Relaxed structures from a DFT study of atomic Cl adsorbed on Co/Si-terminated CoSi(100) precovered with 8.5 Cl per nm²

They can include metastable forms and reference structures, such as a clean host or a free molecule. Learned potentials proposed many of the starting structures, and made any amorphous part.

A slab (Cl11Co48Si48), relaxed in rev-vdW-DF2 with the first 48 atoms held:
107
Lattice="12.4992 0 0 -3.1248 9.3744 0 0 0 22.5" pbc="T T F"
Co 0 2.219 6
Co 6.25 2.219 6
Co 3.125 5.344 6
Co 9.374 5.344 6
Co 0 8.469 6
Co 6.25 8.469 6
Si 0.983 0 6.055
Si 7.232 0 6.055
Si 4.107 3.125 6.055
Si 10.357 3.125 6.055
Si 0.983 6.25 6.055
Si 7.232 6.25 6.055
Si 4.687 0.58 6.874
Si 10.937 0.58 6.874
Co 2.468 1.562 6.929
Co 8.718 1.562 6.929
Si 1.562 3.704 6.874
Si 7.812 3.704 6.874
Co -0.657 4.687 6.929
Co 5.593 4.687 6.929
Si -1.562 6.829 6.874
Si 4.687 6.829 6.874
Co 2.468 7.812 6.929
Co 8.718 7.812 6.929
Co 4.687 2.468 8.21
Co 10.937 2.468 8.21
Co 1.562 5.593 8.21
Co 7.812 5.593 8.21
Co -1.562 8.718 8.21
Co 4.687 8.718 8.21
Si 0.58 1.562 8.264
Si 6.829 1.562 8.264
Si 3.704 4.687 8.264
Si 9.954 4.687 8.264
Si 0.58 7.812 8.264
Si 6.829 7.812 8.264
Co 5.344 0 9.139
Co 11.594 0 9.139
Si 3.125 0.983 9.084
Si 9.374 0.983 9.084
Co 2.219 3.125 9.139
Co 8.469 3.125 9.139
Si 0 4.107 9.084
Si 6.25 4.107 9.084
Co -0.906 6.25 9.139
Co 5.344 6.25 9.139
Si 3.125 7.232 9.084
Si 9.374 7.232 9.084
Co 0.014 2.213 10.425
Co 6.277 2.229 10.398
Co 3.121 5.333 10.419
Co 9.399 5.357 10.437
Co -0.002 8.441 10.42
Co 6.266 8.487 10.422
Si 4.112 3.134 10.452
Si 10.364 3.137 10.487
Si 0.99 6.226 10.516
Si 7.229 6.258 10.468
Si -2.138 9.348 10.518
Si 4.11 9.372 10.469
Si 4.714 0.552 11.271
Si 10.956 0.565 11.312
Co 2.498 1.488 11.314
Si 1.596 3.667 11.296
Si 7.816 3.67 11.326
Co 5.62 4.66 11.312
Si -1.534 6.836 11.325
Co 2.497 7.793 11.278
Co 8.709 1.557 11.389
Co -0.653 4.687 11.409
Si 4.63 6.772 11.36
Co 8.74 7.815 11.394
Co 4.717 2.481 12.494
Co 7.787 5.551 12.531
Co 10.925 2.452 12.573
Co 4.709 8.697 12.555
Si 6.803 1.609 12.745
Co 1.54 5.516 12.666
Si 0.693 7.776 12.699
Si 6.809 7.784 12.724
Co -1.5 8.717 12.724
Si 0.578 1.512 12.76
Si 3.753 4.647 12.759
Si 9.933 4.639 12.801
Co 2.23 2.99 13.37
Co 5.396 6.152 13.432
Co 2.251 9.329 13.406
Si 9.412 0.812 13.515
Si 3.332 0.951 13.52
Si 0.104 3.897 13.521
Co -0.975 6.26 13.528
Si 9.344 7.001 13.479
Co 8.464 3.079 13.596
Co 8.433 9.367 13.606
Si 6.229 4.004 13.715
Si 3.64 7.679 14.28
Cl 2.204 6.114 14.829
Cl -0.911 8.008 14.992
Cl 11.953 1.343 15.326
Cl 8.84 4.39 15.331
Cl 8.442 7.64 15.327
Cl 8.604 1.26 15.43
Cl 2.708 1.914 15.403
Cl -0.516 4.711 15.408
Cl 5.159 6.881 15.649
Cl 5.659 3.53 15.697
Cl 2.599 9.122 15.676

A slab (Cl11Co48Si48), relaxed in rev-vdW-DF2 with the first 48 atoms held:
107
Lattice="12.4992 0 0 -3.1248 9.3744 0 0 0 22.5" pbc="T T F"
Co 0 2.219 6
Co 6.25 2.219 6
Co 3.125 5.344 6
Co 9.374 5.344 6
Co 0 8.469 6
Co 6.25 8.469 6
Si 0.983 0 6.055
Si 7.232 0 6.055
Si 4.107 3.125 6.055
Si 10.357 3.125 6.055
Si 0.983 6.25 6.055
Si 7.232 6.25 6.055
Si 4.687 0.58 6.874
Si 10.937 0.58 6.874
Co 2.468 1.562 6.929
Co 8.718 1.562 6.929
Si 1.562 3.704 6.874
Si 7.812 3.704 6.874
Co -0.657 4.687 6.929
Co 5.593 4.687 6.929
Si -1.562 6.829 6.874
Si 4.687 6.829 6.874
Co 2.468 7.812 6.929
Co 8.718 7.812 6.929
Co 4.687 2.468 8.21
Co 10.937 2.468 8.21
Co 1.562 5.593 8.21
Co 7.812 5.593 8.21
Co -1.562 8.718 8.21
Co 4.687 8.718 8.21
Si 0.58 1.562 8.264
Si 6.829 1.562 8.264
Si 3.704 4.687 8.264
Si 9.954 4.687 8.264
Si 0.58 7.812 8.264
Si 6.829 7.812 8.264
Co 5.344 0 9.139
Co 11.594 0 9.139
Si 3.125 0.983 9.084
Si 9.374 0.983 9.084
Co 2.219 3.125 9.139
Co 8.469 3.125 9.139
Si 0 4.107 9.084
Si 6.25 4.107 9.084
Co -0.906 6.25 9.139
Co 5.344 6.25 9.139
Si 3.125 7.232 9.084
Si 9.374 7.232 9.084
Co -0.001 2.226 10.404
Co 6.261 2.209 10.403
Co 3.138 5.361 10.409
Co 9.413 5.36 10.405
Co -0.003 8.462 10.442
Co 6.247 8.457 10.435
Si 4.103 3.1 10.474
Si 10.356 3.109 10.484
Si 7.246 6.25 10.465
Si 0.981 6.253 10.489
Si 4.106 9.346 10.528
Si -2.145 9.359 10.526
Co 2.476 1.538 11.306
Co 8.73 1.528 11.299
Si 1.568 3.677 11.302
Si 7.85 3.662 11.285
Co -0.642 4.642 11.339
Co 5.62 4.62 11.296
Si -1.528 6.791 11.343
Si 4.721 6.785 11.321
Co 8.76 7.783 11.349
Si 10.884 0.543 11.355
Si 4.639 0.553 11.356
Co 2.498 7.786 11.354
Co 7.86 5.567 12.51
Co 4.777 2.483 12.575
Co 10.989 2.46 12.581
Co 1.565 5.58 12.563
Si 6.891 1.529 12.716
Si 0.609 1.587 12.705
Si 3.7 4.724 12.7
Co -1.607 8.631 12.699
Co 4.632 8.585 12.709
Si 9.985 4.681 12.779
Si 6.874 7.746 12.755
Si 0.617 7.79 12.795
Co 2.307 3.107 13.398
Co 8.514 3.054 13.43
Co 5.397 6.101 13.399
Co 2.226 9.284 13.431
Co 8.467 9.289 13.427
Si 6.406 3.982 13.498
Co -0.824 6.106 13.469
Si 0.141 3.972 13.72
Si 3.125 7.058 13.677
Si 9.38 7.073 13.668
Si 9.884 1.389 14.283
Si 3.746 1.492 14.305
Cl 2.066 0.146 14.785
Cl 5.25 9.215 14.831
Cl 5.806 4.888 15.397
Cl -0.346 6.636 15.495
Cl 11.306 0.413 15.656
Cl 5.149 0.496 15.668
Cl 8.904 2.86 15.69
Cl 2.984 3.034 15.659
Cl -0.234 3.498 15.74
Cl 8.853 6.61 15.654
Cl 2.989 6.722 15.75

A slab (Cl11Co48Si48), relaxed in rev-vdW-DF2 with the first 48 atoms held:
107
Lattice="12.4992 0 0 -3.1248 9.3744 0 0 0 22.5" pbc="T T F"
Co 0 2.219 6
Co 6.25 2.219 6
Co 3.125 5.344 6
Co 9.374 5.344 6
Co 0 8.469 6
Co 6.25 8.469 6
Si 0.983 0 6.055
Si 7.232 0 6.055
Si 4.107 3.125 6.055
Si 10.357 3.125 6.055
Si 0.983 6.25 6.055
Si 7.232 6.25 6.055
Si 4.687 0.58 6.874
Si 10.937 0.58 6.874
Co 2.468 1.562 6.929
Co 8.718 1.562 6.929
Si 1.562 3.704 6.874
Si 7.812 3.704 6.874
Co -0.657 4.687 6.929
Co 5.593 4.687 6.929
Si -1.562 6.829 6.874
Si 4.687 6.829 6.874
Co 2.468 7.812 6.929
Co 8.718 7.812 6.929
Co 4.687 2.468 8.21
Co 10.937 2.468 8.21
Co 1.562 5.593 8.21
Co 7.812 5.593 8.21
Co -1.562 8.718 8.21
Co 4.687 8.718 8.21
Si 0.58 1.562 8.264
Si 6.829 1.562 8.264
Si 3.704 4.687 8.264
Si 9.954 4.687 8.264
Si 0.58 7.812 8.264
Si 6.829 7.812 8.264
Co 5.344 0 9.139
Co 11.594 0 9.139
Si 3.125 0.983 9.084
Si 9.374 0.983 9.084
Co 2.219 3.125 9.139
Co 8.469 3.125 9.139
Si 0 4.107 9.084
Si 6.25 4.107 9.084
Co -0.906 6.25 9.139
Co 5.344 6.25 9.139
Si 3.125 7.232 9.084
Si 9.374 7.232 9.084
Co 0.016 2.237 10.422
Co 6.248 2.191 10.42
Co 3.139 5.338 10.425
Co 9.402 5.354 10.398
Co 0.025 8.482 10.437
Co 6.246 8.458 10.419
Si 0.98 0.008 10.468
Si 4.111 3.099 10.518
Si 10.36 3.122 10.469
Si 0.989 6.261 10.487
Si 7.237 6.258 10.452
Si 4.115 9.351 10.516
Si 4.715 0.587 11.325
Co 8.747 1.543 11.278
Si 1.582 3.689 11.312
Si 7.839 3.677 11.271
Co 5.623 4.613 11.314
Si -1.559 6.795 11.326
Si 4.721 6.792 11.296
Co 8.745 7.785 11.312
Si 10.88 0.523 11.36
Co 2.49 1.566 11.394
Co -0.665 4.682 11.389
Co 2.472 7.811 11.409
Co 7.842 5.605 12.495
Co -1.588 8.676 12.531
Co 10.958 2.448 12.555
Co 1.55 5.577 12.573
Si 0.56 1.534 12.724
Si 6.942 1.526 12.699
Co 4.75 2.467 12.725
Si 9.928 4.733 12.745
Co 4.665 8.64 12.666
Si 3.703 4.637 12.76
Si 0.559 7.764 12.801
Si 6.878 7.772 12.759
Co 8.501 3.079 13.406
Co 5.355 6.115 13.37
Co 8.521 9.277 13.432
Co 5.275 0.01 13.528
Si 3.094 0.751 13.479
Si 0.038 3.937 13.515
Si 6.457 4.075 13.52
Si 3.228 7.022 13.521
Co 2.183 3.117 13.606
Co -0.91 6.204 13.596
Si 9.353 7.129 13.715
Si 9.889 1.43 14.28
Cl 5.329 9.239 14.828
Cl 5.338 1.759 14.992
Cl 2.192 1.391 15.327
Cl 2.579 4.468 15.326
Cl -0.535 7.514 15.33
Cl -0.77 4.384 15.43
Cl 5.833 5.039 15.403
Cl 2.609 7.836 15.408
Cl 11.409 0.631 15.649
Cl 8.848 2.873 15.676
Cl 8.784 6.655 15.697

A slab (Cl11Co48Si48), relaxed in rev-vdW-DF2 with the first 48 atoms held:
107
Lattice="12.4992 0 0 -3.1248 9.3744 0 0 0 22.5" pbc="T T F"
Co 0 2.219 6
Co 6.25 2.219 6
Co 3.125 5.344 6
Co 9.374 5.344 6
Co 0 8.469 6
Co 6.25 8.469 6
Si 0.983 0 6.055
Si 7.232 0 6.055
Si 4.107 3.125 6.055
Si 10.357 3.125 6.055
Si 0.983 6.25 6.055
Si 7.232 6.25 6.055
Si 4.687 0.58 6.874
Si 10.937 0.58 6.874
Co 2.468 1.562 6.929
Co 8.718 1.562 6.929
Si 1.562 3.704 6.874
Si 7.812 3.704 6.874
Co -0.657 4.687 6.929
Co 5.593 4.687 6.929
Si -1.562 6.829 6.874
Si 4.687 6.829 6.874
Co 2.468 7.812 6.929
Co 8.718 7.812 6.929
Co 4.687 2.468 8.21
Co 10.937 2.468 8.21
Co 1.562 5.593 8.21
Co 7.812 5.593 8.21
Co -1.562 8.718 8.21
Co 4.687 8.718 8.21
Si 0.58 1.562 8.264
Si 6.829 1.562 8.264
Si 3.704 4.687 8.264
Si 9.954 4.687 8.264
Si 0.58 7.812 8.264
Si 6.829 7.812 8.264
Co 5.344 0 9.139
Co 11.594 0 9.139
Si 3.125 0.983 9.084
Si 9.374 0.983 9.084
Co 2.219 3.125 9.139
Co 8.469 3.125 9.139
Si 0 4.107 9.084
Si 6.25 4.107 9.084
Co -0.906 6.25 9.139
Co 5.344 6.25 9.139
Si 3.125 7.232 9.084
Si 9.374 7.232 9.084
Co 0.01 2.229 10.401
Co 6.264 2.219 10.405
Co 3.147 5.349 10.409
Co 9.371 5.343 10.429
Co 0 8.455 10.426
Co 6.236 8.455 10.431
Si 4.109 3.106 10.477
Si 10.354 3.111 10.483
Si 0.99 6.233 10.479
Si 7.231 6.221 10.526
Si -2.138 9.373 10.492
Si 4.107 9.361 10.499
Si 10.91 0.571 11.327
Co 2.485 1.535 11.288
Co 8.737 1.532 11.29
Si 1.583 3.675 11.311
Si 7.821 3.693 11.331
Co -0.624 4.64 11.312
Co 5.631 4.628 11.337
Si -1.537 6.79 11.308
Co 2.498 7.781 11.315
Co 8.741 7.784 11.328
Si 4.635 0.521 11.357
Si 4.715 6.757 11.36
Co 4.747 2.421 12.564
Co 11.021 2.466 12.58
Co 1.593 5.585 12.587
Co -1.541 8.67 12.615
Si 6.875 1.536 12.688
Si 0.638 1.597 12.716
Si 9.987 4.631 12.72
Si 3.736 4.655 12.718
Co 7.861 5.617 12.73
Si 6.837 7.896 12.68
Co 4.665 8.627 12.659
Si 0.621 7.747 12.77
Co 8.529 3.042 13.402
Co 2.303 3.067 13.41
Co -0.879 6.1 13.404
Co 8.508 9.295 13.423
Co 5.366 6.088 13.55
Si 3.094 7.109 13.518
Si 9.458 7.189 13.51
Co 2.245 9.245 13.458
Si 6.318 3.829 13.678
Si 0.164 4.017 13.718
Si 3.718 1.391 14.286
Si 9.975 1.386 14.274
Cl -0.956 9.306 14.783
Cl 5.272 9.292 14.807
Cl 7.231 6.332 14.924
Cl 3.92 6.397 15.425
Cl -2.051 6.479 15.375
Cl 5.15 0.285 15.681
Cl 11.433 0.377 15.671
Cl 2.845 2.835 15.674
Cl 9.128 2.867 15.66
Cl 5.976 3.569 15.758
Cl -0.153 3.847 15.808

A slab (Cl11Co48Si48), relaxed in rev-vdW-DF2 with the first 48 atoms held:
107
Lattice="12.4992 0 0 -3.1248 9.3744 0 0 0 22.5" pbc="T T F"
Co 0 2.219 6
Co 6.25 2.219 6
Co 3.125 5.344 6
Co 9.374 5.344 6
Co 0 8.469 6
Co 6.25 8.469 6
Si 0.983 0 6.055
Si 7.232 0 6.055
Si 4.107 3.125 6.055
Si 10.357 3.125 6.055
Si 0.983 6.25 6.055
Si 7.232 6.25 6.055
Si 4.687 0.58 6.874
Si 10.937 0.58 6.874
Co 2.468 1.562 6.929
Co 8.718 1.562 6.929
Si 1.562 3.704 6.874
Si 7.812 3.704 6.874
Co -0.657 4.687 6.929
Co 5.593 4.687 6.929
Si -1.562 6.829 6.874
Si 4.687 6.829 6.874
Co 2.468 7.812 6.929
Co 8.718 7.812 6.929
Co 4.687 2.468 8.21
Co 10.937 2.468 8.21
Co 1.562 5.593 8.21
Co 7.812 5.593 8.21
Co -1.562 8.718 8.21
Co 4.687 8.718 8.21
Si 0.58 1.562 8.264
Si 6.829 1.562 8.264
Si 3.704 4.687 8.264
Si 9.954 4.687 8.264
Si 0.58 7.812 8.264
Si 6.829 7.812 8.264
Co 5.344 0 9.139
Co 11.594 0 9.139
Si 3.125 0.983 9.084
Si 9.374 0.983 9.084
Co 2.219 3.125 9.139
Co 8.469 3.125 9.139
Si 0 4.107 9.084
Si 6.25 4.107 9.084
Co -0.906 6.25 9.139
Co 5.344 6.25 9.139
Si 3.125 7.232 9.084
Si 9.374 7.232 9.084
Co -0.003 2.195 10.422
Co 6.259 2.236 10.422
Co 3.154 5.35 10.394
Co 9.389 5.337 10.431
Co 0 8.46 10.419
Co 6.274 8.487 10.432
Si 7.227 0.012 10.466
Si 4.111 3.119 10.475
Si 10.356 3.103 10.523
Si 7.239 6.249 10.487
Si 0.99 6.255 10.454
Si -2.133 9.352 10.513
Si 10.966 0.589 11.324
Co 2.498 1.546 11.279
Si 1.594 3.68 11.275
Si 7.814 3.678 11.339
Co -0.626 4.612 11.321
Si -1.526 6.791 11.295
Si 4.692 6.788 11.309
Co 2.493 7.785 11.309
Si 4.634 0.532 11.362
Co 8.741 1.556 11.392
Co 5.602 4.66 11.355
Co 8.721 7.808 11.401
Co 1.616 5.608 12.494
Co 4.666 8.676 12.521
Co 4.711 2.459 12.573
Co 7.798 5.571 12.582
Si 0.697 1.529 12.694
Si 6.804 1.572 12.731
Co 11.01 2.466 12.73
Co -1.583 8.642 12.661
Si 9.953 4.639 12.79
Si 3.714 4.718 12.758
Si 0.637 7.775 12.757
Si 6.811 7.79 12.764
Co 2.258 3.08 13.417
Co -0.881 6.124 13.367
Co 2.281 9.281 13.429
Co 11.529 0.014 13.527
Si 9.337 0.743 13.492
Si 0.219 4.084 13.523
Co 5.378 6.181 13.475
Si 9.479 7.019 13.51
Co 8.452 3.084 13.587
Si 6.253 3.984 13.691
Si 3.168 7.143 13.69
Si 3.654 1.421 14.298
Cl -0.951 9.25 14.814
Cl 11.588 1.762 14.991
Cl 8.98 4.397 15.286
Cl 8.443 1.256 15.366
Cl -0.37 5.057 15.407
Cl 5.769 7.061 15.41
Cl 8.829 7.837 15.389
Cl 5.115 0.494 15.649
Cl 2.559 6.624 15.645
Cl 2.628 2.87 15.677
Cl 5.784 3.756 15.732

A slab (Cl10Co48Si48), relaxed in rev-vdW-DF2 with the first 48 atoms held:
106
Lattice="12.4992 0 0 -3.1248 9.3744 0 0 0 22.5" pbc="T T F"
Co 0 2.219 6
Co 6.25 2.219 6
Co 3.125 5.344 6
Co 9.374 5.344 6
Co 0 8.469 6
Co 6.25 8.469 6
Si 0.983 0 6.055
Si 7.232 0 6.055
Si 4.107 3.125 6.055
Si 10.357 3.125 6.055
Si 0.983 6.25 6.055
Si 7.232 6.25 6.055
Si 4.687 0.58 6.874
Si 10.937 0.58 6.874
Co 2.468 1.562 6.929
Co 8.718 1.562 6.929
Si 1.562 3.704 6.874
Si 7.812 3.704 6.874
Co -0.657 4.687 6.929
Co 5.593 4.687 6.929
Si -1.562 6.829 6.874
Si 4.687 6.829 6.874
Co 2.468 7.812 6.929
Co 8.718 7.812 6.929
Co 4.687 2.468 8.21
Co 10.937 2.468 8.21
Co 1.562 5.593 8.21
Co 7.812 5.593 8.21
Co -1.562 8.718 8.21
Co 4.687 8.718 8.21
Si 0.58 1.562 8.264
Si 6.829 1.562 8.264
Si 3.704 4.687 8.264
Si 9.954 4.687 8.264
Si 0.58 7.812 8.264
Si 6.829 7.812 8.264
Co 5.344 0 9.139
Co 11.594 0 9.139
Si 3.125 0.983 9.084
Si 9.374 0.983 9.084
Co 2.219 3.125 9.139
Co 8.469 3.125 9.139
Si 0 4.107 9.084
Si 6.25 4.107 9.084
Co -0.906 6.25 9.139
Co 5.344 6.25 9.139
Si 3.125 7.232 9.084
Si 9.374 7.232 9.084
Co 0.011 2.219 10.405
Co 6.258 2.218 10.409
Co 3.137 5.361 10.409
Co 9.412 5.354 10.409
Co -0.004 8.462 10.445
Co 6.268 8.467 10.412
Si 4.101 3.103 10.483
Si 10.364 3.122 10.466
Si 7.242 6.242 10.466
Si 0.983 6.257 10.497
Si -2.136 9.347 10.532
Si 4.101 9.358 10.496
Si 10.939 0.546 11.31
Co 2.476 1.538 11.318
Co 8.722 1.541 11.3
Si 1.57 3.685 11.307
Si 7.841 3.659 11.3
Co -0.641 4.64 11.342
Co 5.607 4.633 11.311
Si 4.706 6.814 11.32
Co 2.511 7.783 11.347
Si 4.642 0.537 11.376
Si -1.529 6.786 11.35
Co 8.742 7.774 11.353
Co 10.957 2.454 12.538
Co 7.848 5.546 12.517
Co 4.768 2.474 12.584
Co 1.581 5.592 12.57
Co 4.747 8.734 12.619
Si 0.597 1.583 12.715
Si 3.697 4.748 12.719
Co -1.631 8.618 12.719
Si 6.866 1.516 12.777
Si 9.975 4.638 12.81
Si 6.845 7.749 12.765
Si 0.628 7.789 12.791
Co 2.3 3.106 13.4
Co 5.392 6.151 13.393
Co 8.448 9.283 13.43
Si 9.426 0.91 13.529
Co 8.489 2.989 13.522
Si 6.368 4 13.518
Co -0.818 6.085 13.475
Co 2.28 9.271 13.461
Si 0.138 3.972 13.706
Si 9.402 7.014 13.658
Si 3.285 7.178 13.746
Si 3.729 1.476 14.313
Cl 2.08 0.076 14.807
Cl 10.421 0.256 15.384
Cl 5.722 4.933 15.377
Cl -0.386 6.472 15.537
Cl -0.436 3.243 15.597
Cl 5.179 0.549 15.676
Cl 2.913 3.009 15.662
Cl 8.473 3.046 15.67
Cl 8.85 6.743 15.66
Cl 2.948 6.747 15.778
